Relaxed crystal structures

Rb4PbO3 (Pbca), relaxed in r2SCAN+rVV10:
{"group": "Pbca", "cell": {"a": 6.745, "b": 11.717, "c": 19.591}, "sites": [["Rb", "8c", 0.0401, 0.1218, 0.2007], ["Rb", "8c", 0.1268, 0.6707, 0.655], ["Rb", "8c", 0.2244, 0.1909, 0.4443], ["Rb", "8c", 0.246, 0.0579, 0.0362], ["Pb", "8c", 0.1124, 0.5662, 0.8464], ["O", "8c", 0.0386, 0.5985, 0.1584], ["O", "8c", 0.0446, 0.1485, 0.5695], ["O", "8c", 0.123, 0.016, 0.9015]]}

RbPb (I41/acd), relaxed in r2SCAN+rVV10:
{"group": "I4_1/acd", "origin": 2, "cell": {"a": 11.839, "c": 19.43}, "sites": [["Rb", "16e", 0.8623, 0, 0.25], ["Rb", "16f", 0.3802, 0.6302, 0.125], ["Pb", "32g", 0.0628, 0.1353, 0.9318]]}

Rb3LiPb2O6 (C2/m), relaxed in r2SCAN+rVV10:
{"group": "C2/m", "cell": {"a": 5.817, "b": 10.13, "c": 6.662, "beta": 106.69}, "sites": [["Rb", "2c", 0, 0, 0.5], ["Rb", "4h", 0, 0.341, 0.5], ["Li", "2b", 0, 0.5, 0], ["Pb", "4g", 0, 0.1667, 0], ["O", "4i", 0.2125, 0, 0.1772], ["O", "8j", 0.2366, 0.324, 0.1834]]}

K3LiPb2O6 (C2/m), relaxed in r2SCAN+rVV10:
{"group": "C2/m", "cell": {"a": 5.746, "b": 9.992, "c": 6.367, "beta": 107.22}, "sites": [["K", "2c", 0, 0, 0.5], ["K", "4h", 0, 0.3433, 0.5], ["Li", "2b", 0, 0.5, 0], ["Pb", "4g", 0, 0.167, 0], ["O", "4i", 0.2178, 0, 0.1877], ["O", "8j", 0.2393, 0.325, 0.1946]]}

Rb3PbCr2O4 (P1), relaxed in r2SCAN+rVV10:
{"group": "P1", "cell": {"a": 7.998, "b": 7.791, "c": 14.839, "alpha": 85.55, "beta": 88.92, "gamma": 97.96}, "sites": [["Rb", "1a", 0.962, 0.171, 0.223], ["Rb", "1a", 0.2156, 0.7517, 0.2198], ["Rb", "1a", 0.5737, 1.0107, 0.22], ["Rb", "1a", 0.8092, 0.5922, 0.2275], ["Rb", "1a", 0.3653, 0.3563, 0.226], ["Rb", "1a", 1.1936, 0.4066, 0.8058], ["Rb", "1a", 0.7852, 0.2608, 0.8174], ["Rb", "1a", 0.6373, 0.6486, 0.8061], ["Rb", "1a", 0.0341, 0.8446, 0.8095], ["Rb", "1a", 0.4332, -0.0082, 0.8159], ["Rb", "1a", 0.5374, 0.7241, 0.4883], ["Rb", "1a", 0.1651, 1.1066, 0.497], ["Cr", "1a", 0.0004, 0.004, 0.0177], ["Cr", "1a", 0.1265, 0.3854, 0.0213], ["Cr", "1a", 0.2487, 0.7559, 0.0116], ["Cr", "1a", 0.3746, 0.1314, 0.0202], ["Cr", "1a", 0.4998, 0.504, 0.0183], ["Cr", "1a", 0.6244, 0.876, 0.0158], ["Cr", "1a", 0.7506, 0.2571, 0.0248], ["Cr", "1a", 0.8742, 0.6289, 0.0146], ["Pb", "1a", 0.8959, 0.455, 0.5727], ["Pb", "1a", 0.6745, 0.2564, 0.4313], ["Pb", "1a", 0.5153, 0.3196, 0.6151], ["Pb", "1a", 0.7631, 0.0554, 0.608], ["O", "1a", 0.1674, 0.1596, 0.0899], ["O", "1a", 0.2887, 0.544, 0.0872], ["O", "1a", 0.4105, 0.907, 0.0835], ["O", "1a", 0.5396, 0.2816, 0.093], ["O", "1a", 0.6605, 0.6605, 0.0846], ["O", "1a", 0.7903, 0.0302, 0.0875], ["O", "1a", 0.9156, 0.4144, 0.0923], ["O", "1a", 0.0349, 0.7834, 0.0834], ["O", "1a", 0.8329, 0.8525, 0.9451], ["O", "1a", 0.7112, 0.4682, 0.9501], ["O", "1a", 0.5893, 0.1034, 0.9548], ["O", "1a", 0.4594, 0.7231, 0.9442], ["O", "1a", 0.3369, 0.3471, 0.9534], ["O", "1a", 0.2096, 0.9828, 0.9466], ["O", "1a", 0.0849, 0.5976, 0.9435], ["O", "1a", 0.9655, 0.2276, 0.957]]}

Rb3PbSc2O4 (P1), relaxed in r2SCAN+rVV10:
{"group": "P1", "cell": {"a": 8.464, "b": 8.346, "c": 14.782, "alpha": 85.73, "beta": 86.92, "gamma": 98}, "sites": [["Rb", "1a", 0.962, 0.171, 0.21], ["Rb", "1a", 0.2332, 0.7399, 0.201], ["Rb", "1a", 0.578, 0.0158, 0.2033], ["Rb", "1a", 0.826, 0.588, 0.2078], ["Rb", "1a", 0.3625, 0.3394, 0.2073], ["Rb", "1a", 0.2219, 0.3977, 0.7892], ["Rb", "1a", 0.8145, 0.2603, 0.7943], ["Rb", "1a", 0.6844, 0.6534, 0.7861], ["Rb", "1a", 0.0747, 0.8448, 0.7896], ["Rb", "1a", 0.4725, 0.983, 0.7927], ["Rb", "1a", 0.5957, 0.7157, 0.4656], ["Rb", "1a", 0.1969, 0.1415, 0.4934], ["Sc", "1a", 0.0234, -0.0005, 0.0014], ["Sc", "1a", 0.1468, 0.3749, 0.0052], ["Sc", "1a", 0.275, 0.7484, 0.9891], ["Sc", "1a", 0.3967, 0.1253, 0.0006], ["Sc", "1a", 0.5239, 0.4998, -0.001], ["Sc", "1a", 0.6499, 0.8727, 0.9976], ["Sc", "1a", 0.772, 0.2502, 0.007], ["Sc", "1a", 0.8999, 0.624, 0.993], ["Pb", "1a", 0.9004, 0.4373, 0.5271], ["Pb", "1a", 0.6506, 0.2636, 0.4035], ["Pb", "1a", 0.5483, 0.3316, 0.6003], ["Pb", "1a", 0.7639, 0.0717, 0.5699], ["O", "1a", 0.1832, 0.1556, 0.0802], ["O", "1a", 0.3065, 0.5376, 0.073], ["O", "1a", 0.4284, 0.9006, 0.0694], ["O", "1a", 0.556, 0.2767, 0.0791], ["O", "1a", 0.6812, 0.6559, 0.0677], ["O", "1a", 0.8072, 0.0278, 0.0768], ["O", "1a", 0.9322, 0.4076, 0.0781], ["O", "1a", 0.0556, 0.7758, 0.0687], ["O", "1a", 0.8642, 0.8437, 0.9218], ["O", "1a", 0.7392, 0.4629, 0.9269], ["O", "1a", 0.6164, 0.0965, 0.9303], ["O", "1a", 0.4916, 0.7205, 0.9196], ["O", "1a", 0.3637, 0.343, 0.9327], ["O", "1a", 0.2384, 0.9716, 0.9232], ["O", "1a", 0.1143, 0.5925, 0.9192], ["O", "1a", 0.9929, 0.2208, 0.9323]]}

Rb23Pb8Sc15O30 (P-1), relaxed in r2SCAN+rVV10:
{"group": "P-1", "cell": {"a": 5.574, "b": 8.497, "c": 39.461, "alpha": 86.31, "beta": 96.33, "gamma": 109.15}, "sites": [["Rb", "2i", 0.724, -0.0116, 0.0818], ["Rb", "2i", 0.924, 0.3869, 0.0812], ["Rb", "2i", 0.1254, 0.7893, 0.0811], ["Rb", "2i", 0.3236, 0.1876, 0.0819], ["Rb", "2i", 0.5239, 0.5881, 0.0809], ["Rb", "2i", 0.9237, 0.5822, 0.2401], ["Rb", "2i", 0.5025, 0.9218, 0.2406], ["Rb", "2i", 1.1327, 0.1946, 0.2392], ["Rb", "2i", 0.2978, 0.1708, 0.3982], ["Rb", "2i", 0.7834, 0.2864, 0.3199], ["Rb", "2i", 0.3378, 0.6183, 0.4487], ["Rb", "1b", 0, 0, 0.5], ["Pb", "2i", 0.6262, 0.8946, 0.3728], ["Pb", "2i", 0.4432, 0.6036, 0.322], ["Pb", "2i", 0.8184, 0.6006, 0.3854], ["Pb", "2i", 1.0125, 0.8471, 0.3232], ["Sc", "1a", 0, 0, 0], ["Sc", "2i", 0.1999, 0.3999, 0], ["Sc", "2i", 0.4003, 0.8002, -0.0001], ["Sc", "2i", 0.1144, -0.025, 0.1633], ["Sc", "2i", 0.3185, 0.3787, 0.1634], ["Sc", "2i", 0.5164, 0.774, 0.1631], ["Sc", "2i", 0.715, 0.1768, 0.1635], ["Sc", "2i", 0.9153, 0.5757, 0.1609], ["O", "2i", 0.353, -0.004, 0.0276], ["O", "2i", 0.5528, 0.3959, 0.0276], ["O", "2i", 0.7529, 0.796, 0.0276], ["O", "2i", 0.9529, 0.1959, 0.0276], ["O", "2i", 0.1527, 0.596, 0.0276], ["O", "2i", 0.4304, -0.0189, 0.1358], ["O", "2i", 0.6274, 0.3781, 0.135], ["O", "2i", 0.8297, 0.7821, 0.1348], ["O", "2i", 1.0297, 0.1799, 0.1359], ["O", "2i", 0.2296, 0.5799, 0.1345], ["O", "2i", 0.8052, -0.0255, 0.1915], ["O", "2i", 1.001, 0.3754, 0.1902], ["O", "2i", 0.1982, 0.7693, 0.1897], ["O", "2i", 0.4019, 0.1688, 0.1918], ["O", "2i", 0.6011, 0.573, 0.1885]]}

Rb4Pb2Ti3O7 (P-1), relaxed in r2SCAN+rVV10:
{"group": "P-1", "cell": {"a": 9.171, "b": 7.65, "c": 20.295, "alpha": 85.89, "beta": 93.36, "gamma": 90.18}, "sites": [["Rb", "2i", 0.3606, 0.3469, 0.1501], ["Rb", "2i", 0.3363, 0.8454, 0.1513], ["Rb", "2i", 0.6354, 0.3185, 0.2746], ["Rb", "2i", 0.9029, 0.835, 0.2191], ["Rb", "2i", 0.0179, 0.3406, 0.1953], ["Rb", "2i", 0.5547, 0.8133, 0.2955], ["Rb", "2i", 0.6482, 0.2784, 0.4891], ["Rb", "2i", 1.0083, 0.7773, 0.4192], ["Pb", "2i", 0.2468, 0.0869, 0.3257], ["Pb", "2i", -0.0161, 0.2836, 0.379], ["Pb", "2i", 0.2679, 0.4847, 0.3401], ["Pb", "2i", 0.2664, 0.2229, 0.4639], ["Ti", "2i", 0.2831, 0.1232, 0.0118], ["Ti", "2i", 0.2849, 0.6229, 0.0099], ["Ti", "2i", 0.6471, 0.1005, 0.1069], ["Ti", "2i", 0.6481, 0.6072, 0.1067], ["Ti", "2i", 0.9654, 0.1129, 0.0579], ["Ti", "2i", 0.9675, 0.6155, 0.0575], ["O", "2i", 0.1554, 0.1141, 0.0891], ["O", "2i", 0.1564, 0.6024, 0.0888], ["O", "2i", 0.4471, 0.1105, 0.0609], ["O", "2i", 0.4477, 0.6162, 0.0599], ["O", "2i", 0.5919, 0.0697, 0.1876], ["O", "2i", 0.5921, 0.6044, 0.1875], ["O", "2i", 0.8602, 0.1017, 0.1308], ["O", "2i", 0.8608, 0.6003, 0.1304], ["O", "2i", 0.751, 0.1239, 1.0051], ["O", "2i", 0.7486, 0.6236, 1.0057], ["O", "2i", 0.3414, 0.1406, 0.9188], ["O", "2i", 0.3467, 0.6416, 0.9163], ["O", "2i", 0.0523, 0.1317, 0.964], ["O", "2i", 0.0542, 0.6319, 0.9638]]}

Rb4Pb2Ti3O7 (P-1), no spin, relaxed in r2SCAN+rVV10:
{"group": "P-1", "cell": {"a": 9.169, "b": 7.655, "c": 20.475, "alpha": 84.56, "beta": 90.96, "gamma": 89.99}, "sites": [["Rb", "2i", 0.3449, 0.338, 0.1489], ["Rb", "2i", 0.3369, 0.8366, 0.1484], ["Rb", "2i", 0.6093, 0.3046, 0.2784], ["Rb", "2i", -0.0249, 0.8228, 0.2056], ["Rb", "2i", -0.012, 0.3256, 0.1953], ["Rb", "2i", 0.5634, 0.8027, 0.2844], ["Rb", "2i", 0.654, 0.2465, 0.5107], ["Rb", "2i", -0.0209, 0.7695, 0.4189], ["Pb", "2i", 0.2346, 0.09, 0.3224], ["Pb", "2i", 0.9747, 0.2788, 0.3833], ["Pb", "2i", 0.2341, 0.4987, 0.3218], ["Pb", "2i", 0.2808, 0.2636, 0.4495], ["Ti", "2i", 0.2832, 0.1222, 0.0113], ["Ti", "2i", 0.2839, 0.6223, 0.0102], ["Ti", "2i", 0.6393, 0.0961, 0.1062], ["Ti", "2i", 0.6398, 0.6001, 0.1059], ["Ti", "2i", 0.9606, 0.1095, 0.057], ["Ti", "2i", 0.9612, 0.6117, 0.0566], ["O", "2i", 0.1462, 0.1023, 0.0895], ["O", "2i", 0.1468, 0.6024, 0.0886], ["O", "2i", 0.4423, 0.1091, 0.0597], ["O", "2i", 0.4429, 0.6108, 0.0588], ["O", "2i", 0.5722, 0.0713, 0.1854], ["O", "2i", 0.5724, 0.5848, 0.1851], ["O", "2i", 0.8486, 0.088, 0.1299], ["O", "2i", 0.8492, 0.5963, 0.1295], ["O", "2i", 0.7502, 0.1237, 0.005], ["O", "2i", 0.75, 0.6237, 0.0049], ["O", "2i", 0.352, 0.1453, 0.9197], ["O", "2i", 0.351, 0.6459, 0.9177], ["O", "2i", 0.0564, 0.1339, 0.9647], ["O", "2i", 0.0565, 0.6343, 0.9636]]}

Rb4Pb2Ti3O7 (P-1), relaxed in r2SCAN:
{"group": "P-1", "cell": {"a": 9.192, "b": 7.683, "c": 20.909, "alpha": 84.7, "beta": 90.86, "gamma": 90}, "sites": [["Rb", "2i", 0.3417, 0.3388, 0.1466], ["Rb", "2i", 0.3332, 0.8379, 0.1448], ["Rb", "2i", 0.6001, 0.3059, 0.2758], ["Rb", "2i", 0.9627, 0.8236, 0.2044], ["Rb", "2i", -0.0206, 0.3262, 0.1943], ["Rb", "2i", 0.5524, 0.8048, 0.2792], ["Rb", "2i", 0.6511, 0.2466, 0.5133], ["Rb", "2i", -0.0265, 0.7697, 0.4206], ["Pb", "2i", 0.225, 0.0904, 0.3204], ["Pb", "2i", 0.969, 0.2794, 0.3826], ["Pb", "2i", 0.2249, 0.4994, 0.3203], ["Pb", "2i", 0.2791, 0.264, 0.4446], ["Ti", "2i", 0.2833, 0.1226, 0.0108], ["Ti", "2i", 0.2838, 0.6222, 0.0099], ["Ti", "2i", 0.6384, 0.0972, 0.1041], ["Ti", "2i", 0.6387, 0.6006, 0.1039], ["Ti", "2i", 0.9606, 0.11, 0.0559], ["Ti", "2i", 0.961, 0.612, 0.0555], ["O", "2i", 0.1454, 0.1037, 0.0873], ["O", "2i", 0.146, 0.6025, 0.0866], ["O", "2i", 0.4411, 0.1098, 0.0588], ["O", "2i", 0.4416, 0.6108, 0.058], ["O", "2i", 0.5722, 0.0733, 0.182], ["O", "2i", 0.5723, 0.5853, 0.1818], ["O", "2i", 0.8476, 0.0893, 0.127], ["O", "2i", 0.8482, 0.597, 0.1268], ["O", "2i", 0.7495, 0.1237, 0.0049], ["O", "2i", 0.7493, 0.6238, 0.0051], ["O", "2i", 0.3529, 0.1448, 0.9211], ["O", "2i", 0.3518, 0.6453, 0.9194], ["O", "2i", 0.0564, 0.1337, 0.9653], ["O", "2i", 0.0568, 0.634, 0.9644]]}

Rb4Pb2Ti3O7 (P-1), relaxed in r2SCAN:
{"group": "P-1", "cell": {"a": 9.89, "b": 7.675, "c": 21.727, "alpha": 84.07, "beta": 91.95, "gamma": 112.78}, "sites": [["Rb", "2i", 0.3084, 0.4869, 0.1418], ["Rb", "2i", 0.3349, 1.0015, 0.1383], ["Rb", "2i", 0.5721, 0.5878, 0.2588], ["Rb", "2i", 0.9829, 0.8102, 0.1894], ["Rb", "2i", 0.8456, 0.2369, 0.2081], ["Rb", "2i", 0.4952, 0.0492, 0.2809], ["Rb", "2i", 0.241, 0.8471, 0.4468], ["Rb", "2i", 0.8143, 0.7094, 0.4268], ["Pb", "2i", 0.1535, 0.1552, 0.3102], ["Pb", "2i", 0.9942, 0.2834, 0.4066], ["Pb", "2i", 0.1778, 0.5714, 0.3032], ["Pb", "2i", 0.3393, 0.4169, 0.4084], ["Ti", "2i", 0.283, 0.2634, 0.0089], ["Ti", "2i", 0.2835, 0.7638, 0.0094], ["Ti", "2i", 0.6313, 0.4121, 0.1009], ["Ti", "2i", 0.6328, 0.912, 0.1009], ["Ti", "2i", 0.9576, 0.5868, 0.0545], ["Ti", "2i", 0.9587, 0.0894, 0.0543], ["O", "2i", 0.1453, 0.1664, 0.0822], ["O", "2i", 0.1445, 0.6799, 0.0821], ["O", "2i", 0.4392, 0.3291, 0.0561], ["O", "2i", 0.4394, 0.8271, 0.0565], ["O", "2i", 0.5636, 0.3421, 0.1767], ["O", "2i", 0.5659, 0.8725, 0.1769], ["O", "2i", 0.8425, 0.5135, 0.1233], ["O", "2i", 0.8436, 1.0073, 0.1233], ["O", "2i", 0.7486, 0.4979, 0.0059], ["O", "2i", 0.7468, 0.9966, 0.0068], ["O", "2i", 0.3577, 0.327, 0.9208], ["O", "2i", 0.3551, 0.8247, 0.9221], ["O", "2i", 0.0593, 0.1646, 0.9661], ["O", "2i", 0.0573, 0.6636, 0.9657]]}

Rb4Pb2Ti3O7 (P-1), no spin, relaxed in r2SCAN+rVV10:
{"group": "P-1", "cell": {"a": 9.846, "b": 7.649, "c": 21.135, "alpha": 83.85, "beta": 92.97, "gamma": 112.72}, "sites": [["Rb", "2i", 0.3166, 0.4897, 0.1445], ["Rb", "2i", 0.3405, 0.0027, 0.1425], ["Rb", "2i", 0.5812, 0.5887, 0.2655], ["Rb", "2i", 0.9921, 0.8122, 0.1939], ["Rb", "2i", 0.8574, 0.2411, 0.2129], ["Rb", "2i", 0.5141, 0.0554, 0.2868], ["Rb", "2i", 0.2644, 0.8527, 0.4563], ["Rb", "2i", 0.8507, 0.7238, 0.4214], ["Pb", "2i", 0.172, 0.1638, 0.3135], ["Pb", "2i", 0.9968, 0.2874, 0.4053], ["Pb", "2i", 0.1975, 0.5814, 0.307], ["Pb", "2i", 0.3444, 0.4155, 0.42], ["Ti", "2i", 0.2838, 0.2635, 0.0089], ["Ti", "2i", 0.2842, 0.7645, 0.0095], ["Ti", "2i", 0.6358, 0.413, 0.1038], ["Ti", "2i", 0.6374, 0.9132, 0.104], ["Ti", "2i", 0.9601, 0.5876, 0.056], ["Ti", "2i", 0.9614, 0.09, 0.0559], ["O", "2i", 0.1498, 0.1672, 0.0845], ["O", "2i", 0.1488, 0.6816, 0.0844], ["O", "2i", 0.4427, 0.3297, 0.0573], ["O", "2i", 0.4429, 0.8291, 0.0578], ["O", "2i", 0.5708, 0.3435, 0.1818], ["O", "2i", 0.5732, 0.8743, 0.1821], ["O", "2i", 0.8482, 0.5156, 0.1268], ["O", "2i", 0.8494, 0.0081, 0.1269], ["O", "2i", 0.7489, 0.498, 0.006], ["O", "2i", 0.7473, 0.9967, 0.0072], ["O", "2i", 0.3545, 0.3262, 0.9184], ["O", "2i", 0.3512, 0.8237, 0.9196], ["O", "2i", 0.058, 0.1643, 0.9653], ["O", "2i", 0.0558, 0.6633, 0.9647]]}

Rb4Pb2Zr3O7 (P-1), relaxed in r2SCAN:
{"group": "P-1", "cell": {"a": 9.675, "b": 8.055, "c": 21.205, "alpha": 84.44, "beta": 92.48, "gamma": 89.99}, "sites": [["Rb", "2i", 0.3269, 0.3362, 0.1537], ["Rb", "2i", 0.3273, 0.8362, 0.1498], ["Rb", "2i", 0.5532, 0.3008, 0.2929], ["Rb", "2i", 0.9114, 0.8173, 0.2262], ["Rb", "2i", 0.8927, 0.3181, 0.2232], ["Rb", "2i", 0.5199, 0.8013, 0.2897], ["Rb", "2i", 0.6615, 0.2447, 0.5183], ["Rb", "2i", 0.9591, 0.7688, 0.4222], ["Pb", "2i", 0.1963, 0.0977, 0.324], ["Pb", "2i", 0.9813, 0.275, 0.3998], ["Pb", "2i", 0.1958, 0.4902, 0.3233], ["Pb", "2i", 0.2937, 0.265, 0.4441], ["Zr", "2i", 0.2893, 0.1231, 0.0089], ["Zr", "2i", 0.2899, 0.6225, 0.0082], ["Zr", "2i", 0.6407, 0.0937, 0.1178], ["Zr", "2i", 0.6409, 0.5963, 0.1177], ["Zr", "2i", 0.9649, 0.1085, 0.0629], ["Zr", "2i", 0.9653, 0.6095, 0.0627], ["O", "2i", 0.1642, 0.1009, 0.0877], ["O", "2i", 0.165, 0.6045, 0.0868], ["O", "2i", 0.4515, 0.1092, 0.0657], ["O", "2i", 0.4524, 0.6076, 0.0648], ["O", "2i", 0.5782, 0.0693, 0.2027], ["O", "2i", 0.5777, 0.5778, 0.2024], ["O", "2i", 0.8597, 0.0835, 0.1403], ["O", "2i", 0.8603, 0.5949, 0.1402], ["O", "2i", 0.7496, 0.1217, 0.0128], ["O", "2i", 0.7506, 0.6217, 0.0129], ["O", "2i", 0.3456, 0.1476, 0.9111], ["O", "2i", 0.3414, 0.6482, 0.909], ["O", "2i", 0.0564, 0.134, 0.9648], ["O", "2i", 0.056, 0.6342, 0.9638]]}

Rb4Pb2Hf3O7 (P-1), relaxed in r2SCAN:
{"group": "P-1", "cell": {"a": 9.606, "b": 7.996, "c": 21.228, "alpha": 84.55, "beta": 92.43, "gamma": 89.99}, "sites": [["Rb", "2i", 0.3273, 0.3366, 0.154], ["Rb", "2i", 0.3258, 0.8366, 0.1505], ["Rb", "2i", 0.5536, 0.3018, 0.2915], ["Rb", "2i", 0.9, 0.8182, 0.2258], ["Rb", "2i", 0.8911, 0.3191, 0.222], ["Rb", "2i", 0.5196, 0.8025, 0.2886], ["Rb", "2i", 0.6604, 0.2453, 0.5184], ["Rb", "2i", 0.958, 0.7692, 0.4227], ["Pb", "2i", 0.194, 0.0966, 0.3228], ["Pb", "2i", 0.978, 0.2753, 0.3989], ["Pb", "2i", 0.1938, 0.4921, 0.3226], ["Pb", "2i", 0.2929, 0.2646, 0.4426], ["Hf", "2i", 0.2883, 0.1229, 0.0095], ["Hf", "2i", 0.2888, 0.6225, 0.0088], ["Hf", "2i", 0.6405, 0.0946, 0.1159], ["Hf", "2i", 0.6407, 0.5971, 0.1158], ["Hf", "2i", 0.9639, 0.1089, 0.0619], ["Hf", "2i", 0.9642, 0.61, 0.0617], ["O", "2i", 0.1634, 0.1019, 0.087], ["O", "2i", 0.1641, 0.6045, 0.0862], ["O", "2i", 0.4523, 0.1091, 0.0649], ["O", "2i", 0.4531, 0.6085, 0.0641], ["O", "2i", 0.5786, 0.0699, 0.2006], ["O", "2i", 0.5782, 0.5793, 0.2004], ["O", "2i", 0.8584, 0.085, 0.1387], ["O", "2i", 0.8589, 0.5953, 0.1385], ["O", "2i", 0.7506, 0.122, 0.0118], ["O", "2i", 0.7513, 0.622, 0.0119], ["O", "2i", 0.3445, 0.147, 0.9126], ["O", "2i", 0.3415, 0.6474, 0.9107], ["O", "2i", 0.0557, 0.1338, 0.965], ["O", "2i", 0.0555, 0.634, 0.964]]}

Rb4Pb2Hf3O7 (P-1), relaxed in r2SCAN+rVV10:
{"group": "P-1", "cell": {"a": 9.548, "b": 7.968, "c": 20.875, "alpha": 84.46, "beta": 92.74, "gamma": 89.99}, "sites": [["Rb", "2i", 0.3303, 0.3361, 0.1555], ["Rb", "2i", 0.3288, 0.8357, 0.1529], ["Rb", "2i", 0.5565, 0.3005, 0.2958], ["Rb", "2i", 0.9035, 0.8169, 0.2293], ["Rb", "2i", 0.8867, 0.3183, 0.2247], ["Rb", "2i", 0.524, 0.8009, 0.2933], ["Rb", "2i", 0.6644, 0.2451, 0.5186], ["Rb", "2i", 0.9563, 0.7696, 0.421], ["Pb", "2i", 0.1953, 0.0966, 0.323], ["Pb", "2i", 0.9798, 0.2749, 0.4007], ["Pb", "2i", 0.1952, 0.492, 0.3227], ["Pb", "2i", 0.2959, 0.2641, 0.445], ["Hf", "2i", 0.2895, 0.1229, 0.0091], ["Hf", "2i", 0.2902, 0.6226, 0.0083], ["Hf", "2i", 0.6429, 0.0936, 0.1184], ["Hf", "2i", 0.6431, 0.5966, 0.1182], ["Hf", "2i", 0.9657, 0.1084, 0.0631], ["Hf", "2i", 0.9661, 0.6097, 0.0628], ["O", "2i", 0.1666, 0.1009, 0.0884], ["O", "2i", 0.1673, 0.6045, 0.0873], ["O", "2i", 0.4552, 0.1095, 0.0653], ["O", "2i", 0.4561, 0.6078, 0.0643], ["O", "2i", 0.5807, 0.0688, 0.2045], ["O", "2i", 0.5805, 0.5781, 0.2042], ["O", "2i", 0.8616, 0.0829, 0.1414], ["O", "2i", 0.8621, 0.5956, 0.1411], ["O", "2i", 0.7508, 0.1219, 0.0125], ["O", "2i", 0.7516, 0.6219, 0.0125], ["O", "2i", 0.3431, 0.1476, 0.9105], ["O", "2i", 0.3388, 0.6482, 0.9081], ["O", "2i", 0.0552, 0.134, 0.9645], ["O", "2i", 0.0548, 0.6343, 0.9633]]}
